Relaxed structures from a DFT study of an adlayer of NH on Si-terminated tetragonal MoSi2(112)

They can include metastable forms and reference structures, such as a clean host or a free molecule. Learned potentials proposed many of the starting structures, and made any amorphous part.

A slab (H18Mo24N18Si60), relaxed in rev-vdW-DF2 with the first 48 atoms held:
120
Lattice="12.8556 0 0 -3.222 9.6417 0 0 0 25" pbc="T T F"
Si 3.178 3.18 6
Si 9.606 3.18 6
Si -0.039 6.394 6
Si 6.389 6.394 6
Si 3.172 9.608 6
Si 9.6 9.608 6
Si 5.609 2.397 6.673
Si 12.036 2.397 6.673
Si 2.392 5.611 6.673
Si 8.82 5.611 6.673
Si -0.825 8.825 6.673
Si 5.603 8.825 6.673
Mo 1.581 1.583 7.321
Mo 8.009 1.583 7.321
Mo 4.793 4.797 7.321
Mo 11.22 4.797 7.321
Mo 1.576 8.011 7.321
Mo 8.004 8.011 7.321
Si 3.982 0.769 7.968
Si 10.41 0.769 7.968
Si 0.765 3.983 7.968
Si 7.193 3.983 7.968
Si 3.977 7.197 7.968
Si 10.404 7.197 7.968
Si 3.196 3.199 8.641
Si 9.624 3.199 8.641
Si -0.02 6.413 8.641
Si 6.407 6.413 8.641
Si 3.191 9.627 8.641
Si 9.619 9.627 8.641
Mo 5.597 2.385 9.289
Mo 12.024 2.385 9.289
Mo 2.38 5.599 9.289
Mo 8.808 5.599 9.289
Mo -0.836 8.813 9.289
Mo 5.591 8.813 9.289
Si 1.57 1.571 9.937
Si 7.997 1.571 9.937
Si 4.781 4.785 9.937
Si 11.209 4.785 9.937
Si 1.564 7.999 9.937
Si 7.992 7.999 9.937
Si 4 0.787 10.609
Si 10.428 0.787 10.609
Si 0.784 4.001 10.609
Si 7.212 4.001 10.609
Si 3.995 7.215 10.609
Si 10.423 7.215 10.609
Mo 12.831 0.026 11.216
Mo 9.635 3.178 11.188
Mo -0.029 6.417 11.201
Mo 3.198 9.613 11.208
Mo 6.4 6.416 11.306
Mo 3.191 3.157 11.456
Si 8.872 5.515 11.881
Si 2.312 5.665 11.895
Si -0.957 8.77 11.939
Si 5.546 8.818 12.026
Si 11.981 2.389 12.084
Si 5.617 2.248 12.154
Si 8.093 1.581 12.338
Si -1.61 4.92 12.426
Si 1.673 8.049 12.448
Si 8.047 8.197 12.453
Si 1.51 1.619 12.626
Si 4.939 4.645 12.567
Mo 7.344 3.974 13.149
Mo 3.964 0.561 13.212
Mo 10.399 0.782 13.248
Mo 10.213 7.191 13.235
Mo 0.629 4.205 13.262
Mo 4.037 7.213 13.256
Si 6.793 6.286 13.753
N 4.144 5.229 14.083
N 2.247 1.469 14.296
Si 3.135 2.976 14.271
Si -0.742 8.425 14.349
Si 8.792 2.5 14.354
Si 2.374 5.643 14.37
N 8.355 6.863 14.447
Si 5.734 2.028 14.709
N 5.724 7.304 14.754
H 4.754 5.133 14.903
Si 8.831 5.179 14.86
Si 3.381 8.79 14.928
N 10.514 5.836 14.989
N -2.47 8.7 14.962
Si 12.113 0.136 15.054
N 5.316 0.317 15.082
H 1.692 1.214 15.126
N 10.386 2.422 15.061
Si -0.715 3.009 15.121
N 2.043 4.09 15.115
Si -0.582 5.56 15.057
Si 6.223 9.019 15.132
N 7.295 2.47 15.19
H 8.235 7.506 15.249
N 2.788 7.093 15.364
N 4.429 2.845 15.458
N -0.193 7.234 15.544
H 5.457 6.861 15.645
H 10.382 6.447 15.817
H 0.786 7.367 15.819
H 4.741 0.249 15.929
N -0.097 1.556 15.875
H 10.312 1.882 15.939
H -2.442 8.219 15.876
H 1.478 3.902 15.953
N 4.683 9.243 16.022
H 3.408 6.779 16.132
H 4.522 3.516 16.222
N 7.673 9.046 16.166
N -0.482 4.312 16.315
H 7.755 0.517 16.457
N 8.357 4.866 16.511
H 7.789 4.02 16.624
H 0.079 1.57 16.881
H -0.96 4.373 17.22
H 7.758 8.796 17.158
H 9.025 4.968 17.274

A slab (H18Mo24N18Si60), relaxed in rev-vdW-DF2 with the first 48 atoms held:
120
Lattice="12.8556 0 0 -3.222 9.6417 0 0 0 25" pbc="T T F"
Si 3.178 3.18 6
Si 9.606 3.18 6
Si -0.039 6.394 6
Si 6.389 6.394 6
Si 3.172 9.608 6
Si 9.6 9.608 6
Si 5.609 2.397 6.673
Si 12.036 2.397 6.673
Si 2.392 5.611 6.673
Si 8.82 5.611 6.673
Si -0.825 8.825 6.673
Si 5.603 8.825 6.673
Mo 1.581 1.583 7.321
Mo 8.009 1.583 7.321
Mo 4.793 4.797 7.321
Mo 11.22 4.797 7.321
Mo 1.576 8.011 7.321
Mo 8.004 8.011 7.321
Si 3.982 0.769 7.968
Si 10.41 0.769 7.968
Si 0.765 3.983 7.968
Si 7.193 3.983 7.968
Si 3.977 7.197 7.968
Si 10.404 7.197 7.968
Si 3.196 3.199 8.641
Si 9.624 3.199 8.641
Si -0.02 6.413 8.641
Si 6.407 6.413 8.641
Si 3.191 9.627 8.641
Si 9.619 9.627 8.641
Mo 5.597 2.385 9.289
Mo 12.024 2.385 9.289
Mo 2.38 5.599 9.289
Mo 8.808 5.599 9.289
Mo -0.836 8.813 9.289
Mo 5.591 8.813 9.289
Si 1.57 1.571 9.937
Si 7.997 1.571 9.937
Si 4.781 4.785 9.937
Si 11.209 4.785 9.937
Si 1.564 7.999 9.937
Si 7.992 7.999 9.937
Si 4 0.787 10.609
Si 10.428 0.787 10.609
Si 0.784 4.001 10.609
Si 7.212 4.001 10.609
Si 3.995 7.215 10.609
Si 10.423 7.215 10.609
Mo 12.831 0.026 11.216
Mo 9.636 3.178 11.188
Mo -0.029 6.417 11.2
Mo 3.198 9.613 11.208
Mo 6.4 6.416 11.306
Mo 3.191 3.157 11.456
Si 8.873 5.515 11.881
Si 2.312 5.665 11.895
Si -0.957 8.77 11.939
Si 5.546 8.818 12.026
Si 11.981 2.389 12.084
Si 5.617 2.249 12.154
Si 8.093 1.581 12.338
Si -1.61 4.92 12.426
Si 1.673 8.049 12.448
Si 8.047 8.197 12.453
Si 1.51 1.619 12.626
Si 4.939 4.645 12.567
Mo 7.344 3.974 13.149
Mo 3.964 0.562 13.212
Mo 10.399 0.783 13.248
Mo 10.213 7.191 13.235
Mo 0.629 4.205 13.262
Mo 4.037 7.214 13.256
Si 6.793 6.286 13.754
N 4.144 5.23 14.083
N 2.246 1.469 14.296
Si 3.136 2.975 14.271
Si -0.742 8.425 14.349
Si 8.793 2.499 14.354
Si 2.375 5.642 14.37
N 8.355 6.862 14.447
Si 5.733 2.028 14.709
N 5.725 7.304 14.754
H 4.755 5.133 14.903
Si 8.831 5.178 14.86
Si 3.381 8.79 14.928
N 10.515 5.836 14.99
N -2.471 8.7 14.961
Si 12.114 0.136 15.053
N 5.316 0.317 15.082
H 1.693 1.215 15.127
N 10.387 2.422 15.061
Si -0.715 3.01 15.121
N 2.044 4.09 15.114
Si -0.582 5.56 15.057
Si 6.224 9.019 15.132
N 7.295 2.469 15.19
H 8.236 7.506 15.249
N 2.788 7.093 15.364
N 4.429 2.846 15.459
N -0.193 7.235 15.543
H 5.457 6.862 15.645
H 10.382 6.447 15.817
H 0.786 7.368 15.818
H 4.742 0.249 15.93
N -0.097 1.556 15.875
H 10.313 1.882 15.939
H -2.443 8.219 15.875
H 1.479 3.901 15.953
N 4.683 9.243 16.022
H 3.407 6.779 16.131
H 4.522 3.517 16.222
N 7.673 9.046 16.166
N -0.481 4.312 16.315
H 7.756 0.517 16.456
N 8.36 4.865 16.512
H 7.79 4.02 16.627
H 0.073 1.57 16.883
H -0.963 4.374 17.218
H 7.758 8.797 17.158
H 9.027 4.967 17.276

A slab (H18Mo24N18Si60), relaxed in rev-vdW-DF2 with the first 48 atoms held:
120
Lattice="12.8556 0 0 -3.222 9.6417 0 0 0 25" pbc="T T F"
Si 3.178 3.18 6
Si 9.606 3.18 6
Si -0.039 6.394 6
Si 6.389 6.394 6
Si 3.172 9.608 6
Si 9.6 9.608 6
Si 5.609 2.397 6.673
Si 12.036 2.397 6.673
Si 2.392 5.611 6.673
Si 8.82 5.611 6.673
Si -0.825 8.825 6.673
Si 5.603 8.825 6.673
Mo 1.581 1.583 7.321
Mo 8.009 1.583 7.321
Mo 4.793 4.797 7.321
Mo 11.22 4.797 7.321
Mo 1.576 8.011 7.321
Mo 8.004 8.011 7.321
Si 3.982 0.769 7.968
Si 10.41 0.769 7.968
Si 0.765 3.983 7.968
Si 7.193 3.983 7.968
Si 3.977 7.197 7.968
Si 10.404 7.197 7.968
Si 3.196 3.199 8.641
Si 9.624 3.199 8.641
Si -0.02 6.413 8.641
Si 6.407 6.413 8.641
Si 3.191 9.627 8.641
Si 9.619 9.627 8.641
Mo 5.597 2.385 9.289
Mo 12.024 2.385 9.289
Mo 2.38 5.599 9.289
Mo 8.808 5.599 9.289
Mo -0.836 8.813 9.289
Mo 5.591 8.813 9.289
Si 1.57 1.571 9.937
Si 7.997 1.571 9.937
Si 4.781 4.785 9.937
Si 11.209 4.785 9.937
Si 1.564 7.999 9.937
Si 7.992 7.999 9.937
Si 4 0.787 10.609
Si 10.428 0.787 10.609
Si 0.784 4.001 10.609
Si 7.212 4.001 10.609
Si 3.995 7.215 10.609
Si 10.423 7.215 10.609
Mo 9.63 3.188 11.184
Mo 3.182 9.617 11.205
Mo 9.597 9.636 11.233
Mo -0.053 6.406 11.29
Mo 6.384 6.414 11.286
Mo 3.233 3.145 11.402
Si 8.854 5.515 11.899
Si 2.383 5.645 11.86
Si -0.962 8.791 11.939
Si 12.048 2.391 11.968
Si 5.505 8.851 12.019
Si 5.612 2.273 12.103
Si 8.074 1.634 12.374
Si 1.655 8.071 12.471
Si 7.93 8.321 12.513
Si 1.527 1.611 12.569
Si 4.922 4.659 12.603
Si 11.145 4.748 12.566
Mo 0.818 4.17 13.088
Mo 3.932 0.632 13.195
Mo 10.368 0.947 13.235
Mo 7.31 3.961 13.196
Mo 4.025 7.216 13.274
Mo 10.288 7.185 13.292
Si 6.804 6.333 13.702
Si -0.303 6.192 14.034
N 8.277 7.333 13.981
N 4.111 5.222 14.143
N 2.173 1.59 14.28
Si 3.081 3.091 14.317
N -1 4.39 14.271
Si 2.324 5.709 14.425
Si -0.821 8.639 14.396
Si 5.574 2.034 14.63
Si 8.832 2.459 14.582
N 5.762 7.368 14.726
Si 11.346 2.781 14.864
H 8.227 7.786 14.91
Si 3.375 8.81 14.937
H 4.734 5.175 14.96
N -2.511 8.887 15.026
N 5.285 0.317 15.061
Si 12.042 0.337 15.091
H 1.618 1.343 15.107
Si 8.395 5.082 15.128
Si 6.227 9.122 15.12
N 7.138 2.54 15.197
N 1.98 4.172 15.209
N 9.952 5.99 15.234
H 10.725 5.344 15.441
N 2.824 7.134 15.416
N -0.163 7.321 15.408
N 4.358 2.854 15.504
H 5.584 6.901 15.63
N -0.309 1.886 15.801
H 1.212 3.838 15.795
H 4.74 0.266 15.929
N 9.899 2.985 15.877
H 0.743 7.443 15.875
H -2.502 8.39 15.93
H 7.061 3.252 15.974
H 9.891 6.638 16.028
N 4.682 9.303 15.997
N 7.682 9.095 16.14
H 4.531 3.542 16.24
H 3.473 6.811 16.154
H 7.758 0.536 16.507
N 7.49 5.059 16.517
H 9.718 3.523 16.728
H -0.249 1.998 16.819
H 7.789 8.723 17.088
H 7.883 5.316 17.427

A slab (H18Mo24N18Si60), relaxed in rev-vdW-DF2 with the first 48 atoms held:
120
Lattice="12.8556 0 0 -3.222 9.6417 0 0 0 25" pbc="T T F"
Si 3.178 3.18 6
Si 9.606 3.18 6
Si -0.039 6.394 6
Si 6.389 6.394 6
Si 3.172 9.608 6
Si 9.6 9.608 6
Si 5.609 2.397 6.673
Si 12.036 2.397 6.673
Si 2.392 5.611 6.673
Si 8.82 5.611 6.673
Si -0.825 8.825 6.673
Si 5.603 8.825 6.673
Mo 1.581 1.583 7.321
Mo 8.009 1.583 7.321
Mo 4.793 4.797 7.321
Mo 11.22 4.797 7.321
Mo 1.576 8.011 7.321
Mo 8.004 8.011 7.321
Si 3.982 0.769 7.968
Si 10.41 0.769 7.968
Si 0.765 3.983 7.968
Si 7.193 3.983 7.968
Si 3.977 7.197 7.968
Si 10.404 7.197 7.968
Si 3.196 3.199 8.641
Si 9.624 3.199 8.641
Si -0.02 6.413 8.641
Si 6.407 6.413 8.641
Si 3.191 9.627 8.641
Si 9.619 9.627 8.641
Mo 5.597 2.385 9.289
Mo 12.024 2.385 9.289
Mo 2.38 5.599 9.289
Mo 8.808 5.599 9.289
Mo -0.836 8.813 9.289
Mo 5.591 8.813 9.289
Si 1.57 1.571 9.937
Si 7.997 1.571 9.937
Si 4.781 4.785 9.937
Si 11.209 4.785 9.937
Si 1.564 7.999 9.937
Si 7.992 7.999 9.937
Si 4 0.787 10.609
Si 10.428 0.787 10.609
Si 0.784 4.001 10.609
Si 7.212 4.001 10.609
Si 3.995 7.215 10.609
Si 10.423 7.215 10.609
Mo 9.617 3.183 11.188
Mo -0.025 6.42 11.176
Mo 3.187 9.609 11.198
Mo 9.585 9.62 11.24
Mo 6.397 6.365 11.337
Mo 3.181 3.199 11.452
Si 2.368 5.613 11.841
Si 8.842 5.501 11.921
Si -0.937 8.804 11.917
Si 11.986 2.443 12.012
Si 5.65 2.219 12.087
Si 5.573 8.858 12.062
Si -1.623 4.93 12.364
Si 1.59 8.099 12.445
Si 8.102 1.563 12.509
Si 4.976 4.589 12.52
Si 1.491 1.619 12.595
Si 7.949 8.122 12.578
Mo 3.876 0.646 13.159
Mo 10.494 0.917 13.203
Mo 0.653 4.243 13.186
Mo 10.355 7.233 13.218
Mo 4.006 7.296 13.236
Mo 7.383 3.849 13.31
Si 3.176 3.124 14.145
N 4.608 5.453 14.059
Si 1.9 6.147 14.141
Si 6.261 5.962 14.23
N 8.338 7.201 14.155
N 2.216 1.665 14.299
Si -0.645 8.445 14.401
Si -0.759 5.751 14.647
Si 8.711 5.474 14.652
Si 12.219 0.256 14.778
N 2.21 4.484 14.828
Si 3.287 8.976 14.79
N 5.373 0.673 14.868
H 4.098 5.146 14.88
N -2.435 8.783 14.914
Si 5.962 2.422 15.012
N 10.383 5.911 15.008
H 8.279 7.761 15.015
Si 11.242 2.579 15.14
Si 5.764 8.371 15.131
H 1.765 1.353 15.165
N -0.53 4.034 15.174
N 2.708 7.298 15.253
N 7.222 9.42 15.278
N 4.367 2.998 15.443
N -0.279 7.173 15.633
H 4.798 0.586 15.72
Si 8.266 3.371 15.791
H 1.895 4.286 15.787
N 6.096 6.809 15.786
H -2.481 8.317 15.835
H 0.189 3.774 15.855
H 10.352 6.429 15.898
H 10.167 0.498 15.969
N -0.425 1.508 15.963
H 3.283 6.918 16.022
N 4.531 9.266 15.956
H 4.4 3.778 16.105
H 0.606 7.247 16.137
N 9.85 2.707 16.216
N 8.279 5.058 16.338
H 7.822 0.537 16.42
N 6.955 2.46 16.458
H 6.778 6.552 16.508
H -0.385 1.34 16.972
H 8.941 5.304 17.082
H 10.085 2.862 17.207
H 6.652 2.406 17.432

A slab (H21Mo24N21Si60), relaxed in rev-vdW-DF2 with the first 48 atoms held:
126
Lattice="12.8556 0 0 -3.222 9.6417 0 0 0 25" pbc="T T F"
Si 3.178 3.18 6
Si 9.606 3.18 6
Si -0.039 6.394 6
Si 6.389 6.394 6
Si 3.172 9.608 6
Si 9.6 9.608 6
Si 5.609 2.397 6.673
Si 12.036 2.397 6.673
Si 2.392 5.611 6.673
Si 8.82 5.611 6.673
Si -0.825 8.825 6.673
Si 5.603 8.825 6.673
Mo 1.581 1.583 7.321
Mo 8.009 1.583 7.321
Mo 4.793 4.797 7.321
Mo 11.22 4.797 7.321
Mo 1.576 8.011 7.321
Mo 8.004 8.011 7.321
Si 3.982 0.769 7.968
Si 10.41 0.769 7.968
Si 0.765 3.983 7.968
Si 7.193 3.983 7.968
Si 3.977 7.197 7.968
Si 10.404 7.197 7.968
Si 3.196 3.199 8.641
Si 9.624 3.199 8.641
Si -0.02 6.413 8.641
Si 6.407 6.413 8.641
Si 3.191 9.627 8.641
Si 9.619 9.627 8.641
Mo 5.597 2.385 9.289
Mo 12.024 2.385 9.289
Mo 2.38 5.599 9.289
Mo 8.808 5.599 9.289
Mo -0.836 8.813 9.289
Mo 5.591 8.813 9.289
Si 1.57 1.571 9.937
Si 7.997 1.571 9.937
Si 4.781 4.785 9.937
Si 11.209 4.785 9.937
Si 1.564 7.999 9.937
Si 7.992 7.999 9.937
Si 4 0.787 10.609
Si 10.428 0.787 10.609
Si 0.784 4.001 10.609
Si 7.212 4.001 10.609
Si 3.995 7.215 10.609
Si 10.423 7.215 10.609
Mo 3.172 9.607 11.25
Mo 3.222 3.206 11.282
Mo 9.607 3.179 11.255
Mo -0.039 6.393 11.254
Mo 6.434 6.419 11.28
Mo -3.21 9.634 11.281
Si 11.924 2.377 11.897
Si 2.278 5.589 11.893
Si 5.489 8.803 11.895
Si 5.63 2.348 12.018
Si 8.839 5.564 12.017
Si -0.804 8.779 12.014
Si 1.711 1.588 12.427
Si 4.924 4.801 12.422
Si 8.133 8.014 12.424
Si 7.972 1.667 12.521
Si 11.184 4.885 12.521
Si 1.539 8.101 12.515
Mo 10.305 0.618 13.242
Mo 4.051 0.855 13.226
Mo 7.262 4.067 13.225
Mo 3.867 7.048 13.239
Mo -2.383 7.284 13.222
Mo 0.658 3.835 13.252
Si -0.167 0.58 13.764
Si 3.049 3.793 13.761
Si 6.252 7.002 13.762
N 8.034 0.851 14.311
N 11.255 4.075 14.314
N 1.616 7.274 14.297
Si 6.287 0.043 14.442
Si 9.501 3.27 14.432
Si -0.123 6.474 14.426
N 0.336 2.075 14.701
N 3.557 5.295 14.682
N 6.761 8.499 14.694
H 7.932 1.68 14.926
N 3.667 2.583 14.866
H 11.157 4.902 14.931
N 6.862 5.786 14.866
H 1.521 8.102 14.913
N -2.774 9.009 14.866
N 3.2 0.146 15.137
N 10.402 1.835 15.101
Si 5.311 2.127 15.1
N 6.438 3.332 15.126
N 0.763 5.047 15.129
Si 8.511 5.345 15.094
N 9.614 6.575 15.128
N 3.975 8.253 15.108
Si -1.125 8.56 15.076
H 1.117 1.867 15.334
H 3.036 1.885 15.316
H 4.321 5.086 15.335
H 6.231 5.104 15.333
H 7.542 8.291 15.327
H 9.456 8.296 15.307
Si 11.816 2.774 15.546
Si 5.388 9.2 15.542
Si 2.195 5.954 15.566
H 3.913 0.063 15.877
H 9.917 1.37 15.946
H 7.141 3.264 15.877
H 10.331 6.487 15.865
N 5.766 0.747 16.032
N 8.987 3.973 16.018
H 0.271 4.575 15.965
N -0.668 7.181 16.007
H 3.535 7.759 15.957
H 6.424 0.801 16.826
H 9.626 4.013 16.827
N 8.821 0.393 16.92
N -0.836 3.6 16.932
H -0.133 7.205 16.882
N 2.696 6.579 16.972
H 9.116 0.01 17.815
H -0.511 3.215 17.815
H 2.146 6.792 17.799

A slab (H21Mo24N21Si60), relaxed in rev-vdW-DF2 with the first 48 atoms held:
126
Lattice="12.8556 0 0 -3.222 9.6417 0 0 0 25" pbc="T T F"
Si 3.178 3.18 6
Si 9.606 3.18 6
Si -0.039 6.394 6
Si 6.389 6.394 6
Si 3.172 9.608 6
Si 9.6 9.608 6
Si 5.609 2.397 6.673
Si 12.036 2.397 6.673
Si 2.392 5.611 6.673
Si 8.82 5.611 6.673
Si -0.825 8.825 6.673
Si 5.603 8.825 6.673
Mo 1.581 1.583 7.321
Mo 8.009 1.583 7.321
Mo 4.793 4.797 7.321
Mo 11.22 4.797 7.321
Mo 1.576 8.011 7.321
Mo 8.004 8.011 7.321
Si 3.982 0.769 7.968
Si 10.41 0.769 7.968
Si 0.765 3.983 7.968
Si 7.193 3.983 7.968
Si 3.977 7.197 7.968
Si 10.404 7.197 7.968
Si 3.196 3.199 8.641
Si 9.624 3.199 8.641
Si -0.02 6.413 8.641
Si 6.407 6.413 8.641
Si 3.191 9.627 8.641
Si 9.619 9.627 8.641
Mo 5.597 2.385 9.289
Mo 12.024 2.385 9.289
Mo 2.38 5.599 9.289
Mo 8.808 5.599 9.289
Mo -0.836 8.813 9.289
Mo 5.591 8.813 9.289
Si 1.57 1.571 9.937
Si 7.997 1.571 9.937
Si 4.781 4.785 9.937
Si 11.209 4.785 9.937
Si 1.564 7.999 9.937
Si 7.992 7.999 9.937
Si 4 0.787 10.609
Si 10.428 0.787 10.609
Si 0.784 4.001 10.609
Si 7.212 4.001 10.609
Si 3.995 7.215 10.609
Si 10.423 7.215 10.609
Mo 3.172 9.607 11.249
Mo 3.221 3.206 11.282
Mo 9.606 3.179 11.254
Mo -0.039 6.393 11.254
Mo 6.435 6.419 11.28
Mo -3.21 9.634 11.281
Si 11.924 2.377 11.897
Si 2.278 5.589 11.894
Si 5.489 8.803 11.896
Si 5.63 2.348 12.018
Si 8.839 5.563 12.017
Si -0.803 8.778 12.014
Si 1.711 1.588 12.427
Si 4.925 4.801 12.422
Si 8.132 8.014 12.424
Si 7.972 1.667 12.521
Si 11.184 4.883 12.521
Si 1.54 8.102 12.515
Mo 10.305 0.618 13.242
Mo 4.051 0.855 13.226
Mo 7.262 4.067 13.226
Mo 3.868 7.048 13.239
Mo -2.383 7.283 13.221
Mo 0.658 3.835 13.251
Si -0.167 0.581 13.764
Si 3.049 3.793 13.76
Si 6.253 7.002 13.763
N 8.034 0.852 14.311
N 11.253 4.075 14.313
N 1.616 7.273 14.297
Si 6.287 0.044 14.441
Si 9.5 3.269 14.433
Si -0.123 6.474 14.426
N 0.334 2.076 14.702
N 3.556 5.295 14.682
N 6.761 8.499 14.694
H 7.932 1.681 14.926
N 3.666 2.583 14.866
H 11.153 4.902 14.928
N 6.864 5.785 14.866
H 1.523 8.101 14.914
N -2.773 9.009 14.864
N 3.202 0.144 15.136
N 10.401 1.835 15.101
Si 5.309 2.126 15.102
N 6.436 3.332 15.126
N 0.763 5.046 15.129
Si 8.513 5.345 15.096
N 9.617 6.574 15.129
N 3.974 8.253 15.106
Si -1.124 8.559 15.075
H 1.116 1.869 15.334
H 3.034 1.889 15.32
H 4.321 5.085 15.335
H 6.233 5.106 15.335
H 7.543 8.292 15.327
H 9.457 8.299 15.307
Si 11.815 2.775 15.546
Si 5.388 9.199 15.542
Si 2.196 5.954 15.566
H 3.914 0.061 15.876
H 9.917 1.371 15.945
H 7.139 3.265 15.877
H 10.332 6.489 15.866
N 5.766 0.746 16.032
N 8.986 3.973 16.02
H 0.27 4.576 15.965
N -0.668 7.181 16.008
H 3.534 7.76 15.955
H 6.424 0.798 16.826
H 9.626 4.012 16.829
N 8.818 0.392 16.921
N -0.839 3.601 16.932
H -0.129 7.207 16.881
N 2.695 6.579 16.973
H 9.113 0.01 17.816
H -0.518 3.215 17.816
H 2.14 6.797 17.795

A slab (H21Mo24N21Si60), relaxed in rev-vdW-DF2 with the first 48 atoms held:
126
Lattice="12.8556 0 0 -3.222 9.6417 0 0 0 25" pbc="T T F"
Si 3.178 3.18 6
Si 9.606 3.18 6
Si -0.039 6.394 6
Si 6.389 6.394 6
Si 3.172 9.608 6
Si 9.6 9.608 6
Si 5.609 2.397 6.673
Si 12.036 2.397 6.673
Si 2.392 5.611 6.673
Si 8.82 5.611 6.673
Si -0.825 8.825 6.673
Si 5.603 8.825 6.673
Mo 1.581 1.583 7.321
Mo 8.009 1.583 7.321
Mo 4.793 4.797 7.321
Mo 11.22 4.797 7.321
Mo 1.576 8.011 7.321
Mo 8.004 8.011 7.321
Si 3.982 0.769 7.968
Si 10.41 0.769 7.968
Si 0.765 3.983 7.968
Si 7.193 3.983 7.968
Si 3.977 7.197 7.968
Si 10.404 7.197 7.968
Si 3.196 3.199 8.641
Si 9.624 3.199 8.641
Si -0.02 6.413 8.641
Si 6.407 6.413 8.641
Si 3.191 9.627 8.641
Si 9.619 9.627 8.641
Mo 5.597 2.385 9.289
Mo 12.024 2.385 9.289
Mo 2.38 5.599 9.289
Mo 8.808 5.599 9.289
Mo -0.836 8.813 9.289
Mo 5.591 8.813 9.289
Si 1.57 1.571 9.937
Si 7.997 1.571 9.937
Si 4.781 4.785 9.937
Si 11.209 4.785 9.937
Si 1.564 7.999 9.937
Si 7.992 7.999 9.937
Si 4 0.787 10.609
Si 10.428 0.787 10.609
Si 0.784 4.001 10.609
Si 7.212 4.001 10.609
Si 3.995 7.215 10.609
Si 10.423 7.215 10.609
Mo -0.039 6.393 11.249
Mo 3.222 3.206 11.281
Mo 9.606 3.178 11.255
Mo 6.435 6.42 11.28
Mo -3.211 9.635 11.282
Mo 3.172 9.607 11.25
Si 11.924 2.376 11.895
Si 2.277 5.588 11.895
Si 5.49 8.804 11.897
Si 5.63 2.348 12.018
Si 8.841 5.564 12.014
Si -0.802 8.776 12.016
Si 1.714 1.588 12.425
Si 4.924 4.8 12.422
Si 8.134 8.015 12.427
Si 7.972 1.665 12.522
Si 11.185 4.886 12.517
Si 1.539 8.096 12.518
Mo 4.052 0.852 13.227
Mo 7.263 4.067 13.223
Mo 3.869 7.045 13.24
Mo -2.381 7.282 13.224
Mo 10.303 0.619 13.251
Mo 0.654 3.835 13.251
Si -0.162 0.582 13.761
Si 3.045 3.788 13.76
Si 6.253 7.005 13.763
N 8.034 0.852 14.313
N 11.263 4.058 14.301
N 1.609 7.263 14.3
Si 6.285 0.043 14.444
Si 9.521 3.259 14.427
Si -0.126 6.461 14.441
N 0.342 2.08 14.689
N 3.558 5.288 14.68
N 6.758 8.498 14.7
H 7.933 1.682 14.927
N 3.66 2.572 14.863
H 11.166 4.886 14.916
N 6.866 5.785 14.861
H 1.513 8.092 14.914
N -2.767 9.009 14.861
N 3.22 0.123 15.127
N 10.402 1.829 15.127
Si 5.306 2.124 15.101
N 6.427 3.336 15.12
N 0.765 5.035 15.142
Si 8.517 5.343 15.076
N 9.617 6.574 15.131
N 3.97 8.252 15.108
Si -1.121 8.553 15.082
H 1.106 1.87 15.342
H 3.025 1.902 15.339
H 4.323 5.077 15.332
H 6.236 5.104 15.332
H 7.539 8.29 15.333
H 9.459 8.314 15.317
Si 5.382 9.197 15.545
Si 11.831 2.735 15.569
Si 2.198 5.948 15.568
H 3.925 0.055 15.876
H 7.135 3.266 15.865
H 10.333 6.489 15.868
N 5.768 0.749 16.034
H 9.906 1.359 15.966
N 8.981 3.969 16.009
H 0.316 4.539 15.985
N -0.672 7.175 16.025
H 3.527 7.76 15.961
H 6.427 0.8 16.827
N 8.81 0.391 16.926
H 9.527 3.999 16.877
H -0.104 7.225 16.879
N -0.544 3.369 16.98
N 2.695 6.598 16.964
H 9.111 -0.001 17.815
H -1.096 3.524 17.817
H 2.164 6.755 17.814
